Relaxed structures: Im-3m Li(110) on F-43m ZnTe(110)

6 cells of Li(110) on 2 of ZnTe(110), with [1-1-1] along [001]; the film is strained by +1.1% and +1.1% in the plane and −0.9% along its normal. The learned potential PET-MAD placed the film on the substrate, for up to three pairs of terminations. DFT then relaxed up to 6 Å on each side of the interface, with the rest of the substrate held and the rest of the film rigid, and the same atoms of each slab alone.

The interface (Li30Te18Zn18), relaxed in r2SCAN+rVV10:
66
Lattice="0 6.0853 0 -8.606 0 0 0 0 43.2" pbc="T T F"
Te -6.458 4.4 7.149
Te -2.155 4.4 7.149
Zn -4.308 5.62 7.878
Zn -0.005 5.62 7.878
Zn -6.456 3.059 9.41
Zn -2.153 3.059 9.41
Te -4.306 1.528 9.515
Te -0.003 1.528 9.515
Te -6.454 4.547 11.618
Te -2.151 4.547 11.618
Zn -4.302 6.075 11.662
Zn 0.001 6.075 11.662
Te -4.303 1.521 13.785
Te 0 1.521 13.785
Zn -6.455 3.043 13.785
Zn -2.151 3.043 13.785
Zn -4.303 0 15.936
Zn 0 0 15.936
Te -6.455 4.564 15.936
Te -2.151 4.564 15.936
Te -4.303 1.521 18.088
Te 0 1.521 18.088
Zn -6.455 3.043 18.088
Zn -2.151 3.043 18.088
Te -2.15 4.531 20.248
Te -6.457 4.606 20.2
Zn -4.268 6.051 20.197
Zn -0.031 6.075 20.231
Zn -6.464 2.956 22.201
Te -4.316 1.44 22.395
Te -0.033 1.501 22.38
Zn -2.157 3.092 22.458
Te -6.49 4.145 24.608
Te -2.197 4.693 24.595
Li -4.022 2.766 24.784
Zn -5.263 0.515 24.91
Zn -7.9 0.895 24.902
Li -0.299 3.368 25.974
Li -1.363 0.315 26.558
Li -6.306 2.305 26.596
Li -4.031 4.904 26.616
Li -6.891 5.631 26.848
Li -2.555 2.612 28.75
Li -5.148 0.721 28.935
Li -8.252 1.411 28.92
Li -5.455 3.802 29.136
Li -8.32 4.422 29.082
Li -2.465 5.572 29.211
Li -1.07 0.548 31.429
Li -3.939 1.562 31.429
Li -6.807 2.576 31.429
Li -1.07 3.59 31.429
Li -3.939 4.604 31.429
Li -6.807 5.619 31.429
Li -5.366 0.541 33.831
Li -8.235 1.555 33.831
Li -2.498 2.569 33.831
Li -5.366 3.583 33.831
Li -8.235 4.598 33.831
Li -2.498 5.612 33.831
Li -1.07 0.546 36.181
Li -3.938 1.561 36.181
Li -6.807 2.575 36.181
Li -1.07 3.589 36.181
Li -3.938 4.603 36.181
Li -6.807 5.617 36.181

The strained slab of Im-3m Li(110) alone (Li30), relaxed in r2SCAN+rVV10:
30
Lattice="0 6.0853 0 -8.606 0 0 0 0 23.04" pbc="T T F"
Li -1.071 0.528 6.771
Li -3.939 1.542 6.771
Li -6.808 2.556 6.771
Li -1.071 3.57 6.771
Li -3.939 4.585 6.771
Li -6.808 5.599 6.771
Li -5.369 0.524 9.12
Li -8.237 1.538 9.12
Li -2.5 2.552 9.12
Li -5.369 3.566 9.12
Li -8.237 4.581 9.12
Li -2.5 5.595 9.12
Li -1.07 0.527 11.517
Li -3.939 1.542 11.517
Li -6.807 2.556 11.517
Li -1.07 3.57 11.517
Li -3.939 4.584 11.517
Li -6.807 5.599 11.517
Li -5.367 0.521 13.919
Li -8.235 1.535 13.919
Li -2.498 2.549 13.919
Li -5.367 3.563 13.919
Li -8.235 4.577 13.919
Li -2.498 5.592 13.919
Li -1.07 0.526 16.269
Li -3.938 1.54 16.269
Li -6.807 2.555 16.269
Li -1.07 3.569 16.269
Li -3.938 4.583 16.269
Li -6.807 5.597 16.269
